Relaxed structures: P63/mmc Sm(0001) on C2/m TaSb2(001)

5 cells of Sm(0001) on 3 of TaSb2(001), with [11-20] along [010]; the film is strained by +1.1% and −2.3% in the plane and +0.4% along its normal. The learned potential PET-MAD placed the film on the substrate, for up to three pairs of terminations. DFT then relaxed up to 6 Å on each side of the interface, with the rest of the substrate held and the rest of the film rigid, and the same atoms of each slab alone.

The interface (Sb24Sm20Ta12), relaxed in r2SCAN+rVV10:
56
Lattice="3.6719 0 0 -1.8359 15.3671 0 0 0 38.4" pbc="T T F"
Sb 0.001 1.303 7.139
Sb 1.837 6.425 7.139
Sb 0.001 11.548 7.139
Ta 1.835 1.649 9.197
Ta -0.001 6.771 9.197
Ta 1.835 11.894 9.197
Sb 1.835 4.496 9.476
Sb -0.001 9.619 9.476
Sb 1.835 14.741 9.476
Sb 0 2.377 11.264
Sb 1.836 7.5 11.264
Sb 0 12.622 11.264
Ta 1.835 0.149 11.718
Ta 0 5.271 11.718
Ta 1.835 10.393 11.718
Sb 1.836 4.383 13.716
Sb 0 9.506 13.716
Sb 1.836 14.628 13.716
Sb 1.836 1.639 14.215
Sb 0 6.762 14.215
Sb 1.836 11.884 14.215
Ta -0.001 0.734 16.202
Ta 1.835 5.862 16.218
Ta 0 10.972 16.221
Sb -0.001 3.674 16.733
Sb -0.001 13.917 16.741
Sb 1.836 8.799 16.788
Sb 1.835 1.454 18.334
Sb 1.836 11.735 18.326
Sb -0.001 6.564 18.354
Ta 1.836 4.337 18.88
Ta 0.001 9.536 18.933
Ta 1.835 14.659 18.87
Sb -0.001 3.174 20.652
Sb 1.837 8.743 20.903
Sb -0.001 14.294 20.994
Sm 1.835 11.826 21.337
Sm 0.001 6.28 21.402
Sm 0.001 0.714 22.692
Sm 1.835 3.824 23.035
Sm 0 9.671 23.274
Sm -0.008 13.299 24.266
Sm 1.844 7.037 25.085
Sm 1.842 1.07 25.658
Sm 1.832 10.722 25.834
Sm 0.004 4.095 25.854
Sm 1.841 2.905 28.537
Sm 0.005 5.978 28.537
Sm 1.841 9.052 28.537
Sm 0.005 12.125 28.537
Sm 1.841 15.199 28.537
Sm 0.004 1.94 31.328
Sm 1.84 5.014 31.328
Sm 0.004 8.087 31.328
Sm 1.84 11.161 31.328
Sm 0.004 14.234 31.328

The strained slab of P63/mmc Sm(0001) alone (Sm20), relaxed in r2SCAN+rVV10:
20
Lattice="3.6719 0 0 -1.8359 15.3671 0 0 0 21.6" pbc="T T F"
Sm 1.816 2.842 6.479
Sm -0.02 5.914 6.471
Sm 1.816 8.988 6.478
Sm -0.019 12.061 6.472
Sm 1.818 15.135 6.476
Sm 1.824 0.748 9.276
Sm -0.012 3.823 9.277
Sm 1.824 6.895 9.273
Sm -0.012 9.969 9.275
Sm 1.823 13.041 9.274
Sm 1.824 2.861 12.252
Sm -0.012 5.934 12.252
Sm 1.824 9.008 12.252
Sm -0.012 12.081 12.252
Sm 1.824 15.155 12.252
Sm -0.013 1.896 15.044
Sm 1.823 4.97 15.044
Sm -0.013 8.043 15.044
Sm 1.823 11.117 15.044
Sm -0.013 14.19 15.044

The interface (Sb24Sm20Ta12), relaxed in r2SCAN+rVV10:
56
Lattice="3.6719 0 0 -1.8359 15.3671 0 0 0 38.4" pbc="T T F"
Sb 1.837 0.469 7.495
Sb 0.001 5.591 7.495
Sb 1.837 10.713 7.495
Sb 0 2.632 8.153
Sb 1.836 7.755 8.153
Sb 0 12.877 8.153
Ta 1.838 1.653 10.172
Ta 0.002 6.775 10.172
Ta 1.838 11.898 10.172
Sb 1.838 4.572 10.686
Sb 0.002 9.694 10.686
Sb 1.838 14.817 10.686
Sb 0 2.345 12.321
Sb 1.836 7.468 12.321
Sb 0 12.59 12.321
Ta 1.836 0.152 12.881
Ta 0 5.275 12.881
Ta 1.836 10.397 12.881
Sb 1.836 4.383 14.864
Sb 0 9.506 14.864
Sb 1.836 14.628 14.864
Sb 1.836 1.639 15.363
Sb 0 6.762 15.363
Sb 1.836 11.884 15.363
Ta -0.002 0.726 17.329
Ta 1.824 5.864 17.366
Ta 0.011 10.997 17.401
Sb -0.021 3.664 17.801
Sb 1.851 8.813 17.917
Sb -0.002 13.917 17.895
Sb 1.832 1.539 19.413
Sb -0.034 6.503 19.558
Sb 1.877 11.64 19.636
Ta 1.791 4.344 19.893
Ta 1.822 14.755 19.958
Ta 0.044 9.458 20.063
Sm 1.745 7.231 22.015
Sm 0.119 13.044 21.956
Sm 1.546 0.934 22.294
Sm -0.151 4.224 22.419
Sm 2.041 10.234 22.591
Sm -0.702 6.107 25.232
Sm 1.232 2.987 25.292
Sm -0.776 12.24 25.252
Sm 1.296 15.219 25.255
Sm 0.875 9.091 25.414
Sm 1.105 0.867 28.22
Sm 2.941 3.941 28.22
Sm 1.105 7.014 28.22
Sm -0.731 10.087 28.22
Sm 1.105 13.161 28.22
Sm 2.94 1.832 31.012
Sm 1.104 4.905 31.012
Sm -0.732 7.979 31.012
Sm 1.104 11.052 31.012
Sm -0.732 14.126 31.012

The interface (Sb24Sm20Ta12), relaxed in r2SCAN+rVV10:
56
Lattice="3.6719 0 0 -1.8359 15.3671 0 0 0 36" pbc="T T F"
Sb 1.835 0.314 6.534
Sb -0.001 5.436 6.534
Sb 1.835 10.559 6.534
Ta 0 2.458 6.562
Ta 1.836 7.58 6.562
Ta 0 12.703 6.562
Sb 1.836 3.296 8.486
Sb 0 8.418 8.486
Sb 1.836 13.541 8.486
Ta 0 1.05 8.928
Ta 1.836 6.173 8.928
Ta 0 11.295 8.928
Sb 1.836 0.161 10.935
Sb 0 5.284 10.935
Sb 1.836 10.406 10.935
Sb 0 2.539 11.434
Sb 1.836 7.662 11.434
Sb 0 12.784 11.434
Ta 1.836 1.648 13.416
Ta 0 6.771 13.416
Ta 1.836 11.893 13.416
Sb -0.002 9.705 13.922
Sb 1.848 4.582 13.961
Sb 1.823 14.84 14.011
Sb 1.853 7.475 15.537
Sb -0.008 2.344 15.592
Sb -0.009 12.605 15.568
Ta 1.824 10.419 16.048
Ta 0.039 5.283 16.122
Ta 1.805 0.165 16.209
Sb -0.028 9.407 17.922
Sb 1.916 4.334 18.068
Sb 1.771 14.522 18.167
Sb 0.118 6.694 18.61
Sb 1.814 11.578 18.705
Sb 1.757 1.499 18.825
Sm 0.182 3.804 20.613
Sm -0.156 13.419 20.592
Sm 0.154 9.999 21.01
Sm 1.99 6.742 21.137
Sm 3.465 0.711 21.318
Sm 2.265 2.733 23.778
Sm 1.09 11.937 23.805
Sm 0.467 5.691 23.938
Sm 2.402 8.796 23.909
Sm -0.805 14.888 24.04
Sm 2.608 0.564 26.857
Sm 0.772 3.637 26.857
Sm 2.608 6.711 26.857
Sm 0.772 9.784 26.857
Sm -1.064 12.858 26.857
Sm 0.771 1.529 29.648
Sm 2.607 4.602 29.648
Sm 0.771 7.675 29.648
Sm -1.065 10.749 29.648
Sm 0.771 13.822 29.648
